Relaxed structures: Fm-3m NaBr(100) on I-42d AgGaS2(101)

4 cells of NaBr(100) on 2 of AgGaS2(101), with [001] along [010]; the film is strained by +0.2% and −2.6% in the plane and +0.7% along its normal. The learned potential PET-MAD placed the film on the substrate, for up to three pairs of terminations. DFT then relaxed up to 6 Å on each side of the interface, with the rest of the substrate held and the rest of the film rigid, and the same atoms of each slab alone.

The interface (20 Ag, 28 Br, 20 Ga, 28 Na and 40 S atoms), relaxed in r2SCAN+rVV10:
136
Lattice="5.7346 0 0 0 11.8003 0 0 0 57.6" pbc="T T F"
S 4.384 3.413 6.677
S 1.516 9.313 6.677
S 1.589 1.16 7.472
S 4.456 7.06 7.472
Ga 5.394 5.062 7.687
Ga 2.527 10.963 7.687
Ga 2.873 2.864 8.242
Ga 0.005 8.764 8.242
S 1.555 4.713 8.802
S 4.422 10.613 8.802
Ag 0.126 0.816 9.511
Ag 2.994 6.716 9.511
S 4.058 2.475 10.182
S 1.191 8.375 10.182
Ag 5.728 4.291 10.775
Ag 2.861 10.191 10.775
S 1.434 0.329 11.629
S 4.301 6.229 11.629
Ga 2.867 2.046 12.066
Ga 0 7.947 12.066
S 1.651 3.87 12.693
S 4.518 9.77 12.693
Ga 2.867 5.693 13.319
Ga 0 11.593 13.319
S 4.301 1.511 13.756
S 1.434 7.411 13.756
Ag 0 3.44 14.572
Ag 2.867 9.34 14.572
S 4.084 5.263 15.198
S 1.216 11.163 15.198
Ag 2.867 1.186 15.825
Ag 0 7.087 15.825
S 1.434 3.115 16.641
S 4.301 9.015 16.641
Ga 2.867 4.833 17.078
Ga 0 10.733 17.078
S 4.518 0.756 17.704
S 1.651 6.657 17.704
Ga 0 2.58 18.331
Ga 2.867 8.48 18.331
S 4.301 4.298 18.768
S 1.434 10.198 18.768
Ag 2.867 0.326 19.584
Ag 0 6.227 19.584
S 1.216 2.15 20.21
S 4.084 8.05 20.21
Ag 2.867 3.973 20.837
Ag 0 9.873 20.837
S 4.301 0.002 21.653
S 1.434 5.902 21.653
Ga 0 1.72 22.09
Ga 2.867 7.62 22.09
S 4.518 3.543 22.716
S 1.651 9.443 22.716
Ga 0 5.367 23.343
Ga 2.867 11.267 23.343
S 1.434 1.184 23.779
S 4.301 7.085 23.779
Ag 2.867 3.113 24.596
Ag 0 9.014 24.596
S 1.216 4.937 25.222
S 4.084 10.837 25.222
Ag 5.7 0.88 25.827
Ag 2.937 6.701 25.892
S 1.473 8.657 26.636
S 4.292 2.811 26.677
Ga 0.016 4.5 27.115
Ga 2.874 10.376 27.093
S 1.655 0.423 27.664
S 4.586 6.345 27.783
Ga 2.905 2.202 28.393
Ga 0.122 8.184 28.407
S 4.412 9.947 28.721
S 1.502 4.007 28.801
Ag 5.532 0.405 29.27
Ag 2.646 6.253 29.29
Ag 5.603 3.119 30.318
S 3.695 1.634 30.389
S 0.975 7.693 30.407
Ag 3.082 8.883 30.452
Br 4.446 9.161 32.931
Br 1.684 0.154 33.041
Na 4.573 0.321 32.979
Na 4.942 6.239 33.039
Na 2.163 3.097 33.081
Br 5.042 3.338 33.163
Br 2.086 6.024 33.182
Na 1.577 9.008 33.153
Na 1.828 0.229 35.995
Br 4.697 0.254 36.002
Br 1.803 9.083 36.049
Na 4.662 9.124 36.04
Br 1.976 3.159 36.065
Na 4.844 3.228 36.083
Na 1.95 6.108 36.055
Br 4.817 6.193 36.052
Br 1.89 0.248 39.007
Na 4.757 0.248 39.007
Na 1.89 3.198 39.007
Br 4.757 3.198 39.007
Br 1.89 6.148 39.007
Na 4.757 6.148 39.007
Na 1.89 9.099 39.007
Br 4.757 9.099 39.007
Na 1.89 0.248 41.973
Br 4.757 0.248 41.973
Br 1.89 3.198 41.973
Na 4.757 3.198 41.973
Na 1.89 6.148 41.973
Br 4.757 6.148 41.973
Br 1.89 9.099 41.973
Na 4.757 9.099 41.973
Br 1.89 0.248 44.939
Na 4.757 0.248 44.939
Na 1.89 3.198 44.939
Br 4.757 3.198 44.939
Br 1.89 6.148 44.939
Na 4.757 6.148 44.939
Na 1.89 9.099 44.939
Br 4.757 9.099 44.939
Br 4.763 0.247 47.886
Na 1.901 0.253 47.923
Br 1.896 3.197 47.886
Na 4.768 3.203 47.923
Br 4.763 6.147 47.886
Na 1.901 6.153 47.923
Br 1.896 9.097 47.886
Na 4.768 9.103 47.923
Na 4.763 0.248 50.797
Na 1.895 3.198 50.797
Na 4.763 6.148 50.797
Na 1.895 9.098 50.797
Br 1.895 0.246 50.935
Br 4.763 3.196 50.935
Br 1.895 6.146 50.935
Br 4.763 9.096 50.935

The strained slab of Fm-3m NaBr(100) alone (28 Br and 28 Na atoms), relaxed in r2SCAN+rVV10:
56
Lattice="5.7346 0 0 0 11.8003 0 0 0 32" pbc="T T F"
Br 1.903 0.25 7.046
Br 4.771 3.203 7.045
Br 1.903 6.15 7.046
Br 4.772 9.097 7.04
Na 4.771 0.253 7.184
Na 1.902 3.2 7.185
Na 4.768 6.153 7.185
Na 1.904 9.098 7.181
Na 1.9 0.254 10.049
Na 4.771 3.2 10.043
Na 1.9 6.157 10.043
Na 4.771 9.105 10.037
Br 4.762 0.247 10.085
Br 1.899 3.202 10.086
Br 4.769 6.152 10.089
Br 1.906 9.106 10.085
Br 1.895 0.253 13.031
Na 4.762 0.253 13.031
Na 1.895 3.203 13.031
Br 4.762 3.203 13.031
Br 1.895 6.154 13.031
Na 4.762 6.154 13.031
Na 1.895 9.104 13.031
Br 4.762 9.104 13.031
Na 1.895 0.253 15.998
Br 4.762 0.253 15.998
Br 1.895 3.203 15.998
Na 4.762 3.203 15.998
Na 1.895 6.154 15.998
Br 4.762 6.154 15.998
Br 1.895 9.104 15.998
Na 4.762 9.104 15.998
Br 1.895 0.253 18.963
Na 4.762 0.253 18.963
Na 1.895 3.203 18.963
Br 4.762 3.203 18.963
Br 1.895 6.154 18.963
Na 4.762 6.154 18.963
Na 1.895 9.104 18.963
Br 4.762 9.104 18.963
Na 1.905 0.258 21.948
Br 4.767 0.252 21.911
Br 1.9 3.202 21.911
Na 4.772 3.208 21.948
Na 1.905 6.158 21.948
Br 4.767 6.152 21.911
Br 1.9 9.102 21.911
Na 4.772 9.108 21.948
Na 4.767 0.253 24.821
Na 1.9 3.203 24.821
Na 4.767 6.153 24.821
Na 1.9 9.103 24.821
Br 1.9 0.251 24.96
Br 4.767 3.201 24.96
Br 1.9 6.151 24.96
Br 4.767 9.101 24.96

The interface (20 Ag, 28 Br, 20 Ga, 28 Na and 40 S atoms), relaxed in r2SCAN+rVV10:
136
Lattice="5.7346 0 0 0 11.8003 0 0 0 57.6" pbc="T T F"
S 0.87 5.686 6.579
S 3.737 11.586 6.579
Ag 2.686 4.28 7.039
Ag 5.554 10.181 7.039
Ag 5.454 1.109 7.823
Ag 2.586 7.009 7.823
S 4.417 3.369 8.353
S 1.55 9.27 8.353
Ga 0.081 5.209 8.617
Ga 2.948 11.109 8.617
S 1.679 1.091 9.344
S 4.546 6.991 9.344
Ga 2.863 2.936 9.996
Ga 5.731 8.836 9.996
S 1.426 4.65 10.413
S 4.293 10.55 10.413
Ag 0.019 0.664 11.218
Ag 2.886 6.564 11.218
S 4.084 2.476 11.861
S 1.216 8.376 11.861
Ag 0 4.3 12.487
Ag 2.867 10.2 12.487
S 1.434 0.329 13.303
S 4.301 6.229 13.303
Ga 2.867 2.046 13.74
Ga 0 7.947 13.74
S 1.651 3.87 14.366
S 4.518 9.77 14.366
Ga 2.867 5.693 14.993
Ga 0 11.593 14.993
S 4.301 1.511 15.43
S 1.434 7.411 15.43
Ag 0 3.44 16.246
Ag 2.867 9.34 16.246
S 4.084 5.263 16.872
S 1.216 11.163 16.872
Ag 2.867 1.186 17.499
Ag 0 7.087 17.499
S 1.434 3.115 18.315
S 4.301 9.015 18.315
Ga 2.867 4.833 18.752
Ga 0 10.733 18.752
S 4.518 0.756 19.378
S 1.651 6.657 19.378
Ga 0 2.58 20.005
Ga 2.867 8.48 20.005
S 4.301 4.298 20.442
S 1.434 10.198 20.442
Ag 2.867 0.326 21.258
Ag 0 6.227 21.258
S 1.216 2.15 21.884
S 4.084 8.05 21.884
Ag 2.867 3.973 22.511
Ag 0 9.873 22.511
S 4.301 0.002 23.327
S 1.434 5.902 23.327
Ga 0 1.72 23.764
Ga 2.867 7.62 23.764
S 4.518 3.543 24.39
S 1.651 9.443 24.39
Ga 0 5.367 25.017
Ga 2.867 11.267 25.017
S 1.453 1.198 25.454
S 4.312 7.092 25.453
Ag 0.011 9.038 26.307
Ag 2.91 3.127 26.35
S 1.206 4.941 26.879
S 4.053 10.836 26.909
Ag 0.188 0.617 27.57
Ag 3.004 6.637 27.573
S 4.474 2.646 28.292
S 1.519 8.598 28.305
Ga 5.728 4.555 28.784
Ga 2.892 10.372 28.823
Ga 2.552 2.326 29.349
S 1.632 0.324 29.626
S 4.468 6.234 29.581
Ga 5.642 8.143 29.808
S 1.608 4.067 30.276
S 4.365 9.852 30.426
Br 0.814 7.953 32.203
Na 0.395 11.195 32.795
Na 3.596 8.264 32.921
Na 0.628 5.021 32.993
Br 3.507 5.264 33.239
Br 0.433 2.191 33.265
Na 3.311 2.316 33.379
Br 3.247 11.194 33.356
Br 3.41 8.171 36
Na 0.489 2.229 36.149
Na 3.421 5.23 36.12
Br 0.555 5.253 36.102
Br 0.475 11.043 36.125
Br 3.358 2.292 36.247
Na 0.545 8.156 36.232
Na 3.345 11.131 36.178
Br 0.514 2.263 39.114
Na 3.381 2.263 39.114
Na 0.514 5.213 39.114
Br 3.381 5.213 39.114
Br 0.514 8.163 39.114
Na 3.381 8.163 39.114
Na 0.514 11.113 39.114
Br 3.381 11.113 39.114
Na 0.514 2.263 42.08
Br 3.381 2.263 42.08
Br 0.514 5.213 42.08
Na 3.381 5.213 42.08
Na 0.514 8.163 42.08
Br 3.381 8.163 42.08
Br 0.514 11.113 42.08
Na 3.381 11.113 42.08
Br 0.514 2.263 45.046
Na 3.381 2.263 45.046
Na 0.514 5.213 45.046
Br 3.381 5.213 45.046
Br 0.514 8.163 45.046
Na 3.381 8.163 45.046
Na 0.514 11.113 45.046
Br 3.381 11.113 45.046
Na 0.524 2.267 48.031
Br 3.387 2.261 47.994
Br 0.519 5.211 47.994
Na 3.392 5.217 48.031
Na 0.524 8.167 48.031
Br 3.387 8.162 47.994
Br 0.519 11.112 47.994
Na 3.392 11.117 48.031
Na 3.386 2.263 50.904
Na 0.519 5.213 50.904
Na 3.386 8.163 50.904
Na 0.519 11.113 50.904
Br 0.519 2.26 51.043
Br 3.386 5.21 51.043
Br 0.519 8.16 51.043
Br 3.386 11.11 51.043
